Relaxed surfaces of Cr5B6 (Cmmm)

Miller indices refer to the conventional cell with roughly a = 2.9 Å, b = 20.8 Å, c = 2.9 Å. A slab's termination, or an adsorbate's site, needn't be the most stable one. Unless it was free, the lattice is the bulk crystal's, which may come from another functional.

A (010) slab (12 B and 10 Cr atoms), relaxed in RPBE with the first 12 atoms held:
22
Lattice="2.9363 0 0 0 5.8956 0 0 0 23.1039" pbc="T T F"
Cr 0 0.003 6.033
Cr 0 2.95 6.033
B 1.468 1.476 6.38
B 1.468 4.424 6.38
B 1.468 0.002 7.45
B 1.468 2.95 7.45
Cr 0 1.476 8.367
Cr 0 4.423 8.367
B 1.468 0.001 9.204
B 1.468 2.949 9.204
B 1.468 1.475 10.163
B 1.468 4.423 10.163
Cr 0 0.001 10.814
Cr 0 2.949 10.814
Cr 1.468 1.475 12.434
Cr 1.468 4.423 12.434
B 0 0.001 13.115
B 0 2.949 13.115
B 0 1.475 14.166
B 0 4.423 14.166
Cr 1.468 0.001 14.624
Cr 1.468 2.949 14.624

A (010) slab with OH added as an adsorbate (36 B, 30 Cr, 1 H and 1 O atoms), relaxed in RPBE with the first 36 atoms held:
68
Lattice="2.9363 5.8956 0 -5.8726 5.8956 0 0 0 23.1039" pbc="T T F"
Cr 0 0.003 6.033
Cr -2.936 2.95 6.033
Cr 0 2.95 6.033
Cr -2.936 5.898 6.033
Cr 0 5.898 6.033
Cr -2.936 8.846 6.033
B -1.468 1.476 6.38
B -4.404 4.424 6.38
B -1.468 4.424 6.38
B 1.468 4.424 6.38
B -4.404 7.372 6.38
B -1.468 7.372 6.38
B -1.468 2.95 7.45
B 1.468 2.95 7.45
B -4.404 5.897 7.45
B -1.468 5.897 7.45
B 1.468 5.897 7.45
B -1.468 8.845 7.45
Cr 0 1.476 8.367
Cr -2.936 4.423 8.367
Cr 0 4.423 8.367
Cr -2.936 7.371 8.367
Cr 0 7.371 8.367
Cr -2.936 10.319 8.367
B -1.468 2.949 9.204
B 1.468 2.949 9.204
B -4.404 5.897 9.204
B -1.468 5.897 9.204
B 1.468 5.897 9.204
B -1.468 8.845 9.204
B -1.468 1.475 10.163
B -4.404 4.423 10.163
B -1.468 4.423 10.163
B 1.468 4.423 10.163
B -4.404 7.371 10.163
B -1.468 7.371 10.163
Cr -2.936 2.953 10.816
Cr 0.001 2.955 10.815
Cr -2.937 5.892 10.816
Cr 0 5.893 10.816
Cr -2.937 8.849 10.818
Cr -2.936 11.788 10.818
Cr -1.468 4.423 12.438
Cr 1.476 4.422 12.441
Cr -4.406 7.371 12.435
Cr -1.459 7.371 12.424
Cr 1.461 7.369 12.423
Cr -1.475 10.319 12.441
B -2.941 2.955 13.114
B 0.011 2.959 13.116
B -2.946 5.888 13.118
B 0.006 5.892 13.114
B -2.942 8.859 13.128
B -2.93 11.778 13.128
B -0.059 1.478 14.073
B -2.877 7.369 14.076
B 0.021 4.396 14.172
B -2.956 4.451 14.177
B -0.001 7.371 14.177
B -2.936 10.318 14.193
Cr -1.483 2.954 14.611
Cr -1.453 5.89 14.613
Cr 1.461 5.903 14.627
Cr -1.461 8.842 14.627
Cr -4.41 6.001 14.713
Cr -4.399 8.741 14.713
O -4.44 7.372 16.28
H -3.552 7.366 16.678

A (010) slab with OH added as an adsorbate (36 B, 30 Cr, 1 H and 1 O atoms), relaxed in RPBE with the first 36 atoms held:
68
Lattice="2.9363 5.8956 0 -5.8726 5.8956 0 0 0 23.1039" pbc="T T F"
Cr 0 0.003 6.033
Cr -2.936 2.95 6.033
Cr 0 2.95 6.033
Cr -2.936 5.898 6.033
Cr 0 5.898 6.033
Cr -2.936 8.846 6.033
B -1.468 1.476 6.38
B -4.404 4.424 6.38
B -1.468 4.424 6.38
B 1.468 4.424 6.38
B -4.404 7.372 6.38
B -1.468 7.372 6.38
B -1.468 2.95 7.45
B 1.468 2.95 7.45
B -4.404 5.897 7.45
B -1.468 5.897 7.45
B 1.468 5.897 7.45
B -1.468 8.845 7.45
Cr 0 1.476 8.367
Cr -2.936 4.423 8.367
Cr 0 4.423 8.367
Cr -2.936 7.371 8.367
Cr 0 7.371 8.367
Cr -2.936 10.319 8.367
B -1.468 2.949 9.204
B 1.468 2.949 9.204
B -4.404 5.897 9.204
B -1.468 5.897 9.204
B 1.468 5.897 9.204
B -1.468 8.845 9.204
B -1.468 1.475 10.163
B -4.404 4.423 10.163
B -1.468 4.423 10.163
B 1.468 4.423 10.163
B -4.404 7.371 10.163
B -1.468 7.371 10.163
Cr -0.001 0.001 10.817
Cr -2.936 2.947 10.816
Cr -0.001 2.951 10.815
Cr -2.935 5.897 10.814
Cr 0 5.897 10.815
Cr -2.937 8.845 10.815
Cr -4.406 4.441 12.444
Cr -1.472 4.433 12.433
Cr 1.476 4.437 12.432
Cr -4.401 7.355 12.438
Cr -1.476 7.357 12.432
Cr 1.474 7.359 12.432
B 0.007 2.954 13.102
B -5.859 5.896 13.136
B -2.947 5.895 13.127
B 0 5.896 13.113
B -2.937 8.845 13.105
B -0.007 8.838 13.103
B 0.007 1.47 14.132
B -2.944 4.424 14.13
B -2.947 7.362 14.136
B -2.931 10.322 14.144
B 0 4.422 14.163
B 0.002 7.371 14.162
Cr -1.467 2.949 14.605
Cr 1.472 2.963 14.623
Cr -1.461 5.897 14.627
Cr 1.46 5.894 14.628
Cr -1.474 8.827 14.623
Cr -4.407 5.889 14.792
O -4.417 5.862 16.621
H -5.081 5.311 17.068

A (010) slab with OH added as an adsorbate (36 B, 30 Cr, 1 H and 1 O atoms), relaxed in RPBE with the first 30 atoms held:
68
Lattice="2.9363 5.8956 0 -5.8726 5.8956 0 0 0 23.1039" pbc="T T F"
Cr -1.468 2.949 6.004
Cr 1.468 2.949 6.004
Cr -4.404 5.897 6.004
Cr -1.468 5.897 6.004
Cr 1.468 5.897 6.004
Cr -1.468 8.845 6.004
B 0 1.475 6.462
B -2.936 4.423 6.462
B 0 4.423 6.462
B -2.936 7.371 6.462
B 0 7.371 6.462
B -2.936 10.319 6.462
B 0 0.001 7.515
B -2.936 2.949 7.515
B 0 2.949 7.515
B -2.936 5.897 7.515
B 0 5.897 7.515
B -2.936 8.845 7.515
Cr -1.468 1.475 8.19
Cr -4.404 4.423 8.19
Cr -1.468 4.423 8.19
Cr 1.468 4.423 8.19
Cr -4.404 7.371 8.19
Cr -1.468 7.371 8.19
Cr 0 0.001 9.826
Cr -2.936 2.949 9.826
Cr 0 2.949 9.826
Cr -2.936 5.897 9.826
Cr 0 5.897 9.826
Cr -2.936 8.845 9.826
B -1.467 1.476 10.475
B -4.404 4.421 10.472
B -1.469 4.426 10.472
B 1.468 4.423 10.468
B -4.405 7.37 10.476
B -1.468 7.371 10.47
B -1.463 2.955 11.423
B 1.462 2.952 11.426
B -4.409 5.891 11.424
B -1.469 5.9 11.428
B 1.474 5.894 11.425
B -1.467 8.842 11.428
Cr -0.002 1.475 12.27
Cr -2.936 4.424 12.259
Cr 0.004 4.432 12.257
Cr -2.942 7.373 12.26
Cr 0.007 7.369 12.259
Cr -2.942 10.309 12.256
B -1.455 2.969 13.179
B 1.461 2.974 13.188
B -4.417 5.877 13.182
B -1.459 5.892 13.182
B 1.474 5.871 13.186
B -1.476 8.852 13.182
B -4.329 7.368 14.09
B 1.395 7.374 14.083
B -1.442 4.398 14.238
B -4.428 4.45 14.247
B 1.468 4.422 14.251
B -1.469 7.372 14.257
Cr -2.921 5.886 14.593
Cr -0.006 5.903 14.608
Cr -2.928 8.842 14.609
Cr -0.014 8.855 14.59
Cr -0.006 0.109 14.684
Cr 0.007 2.84 14.684
O -0.035 1.474 16.244
H -5.014 7.365 16.632
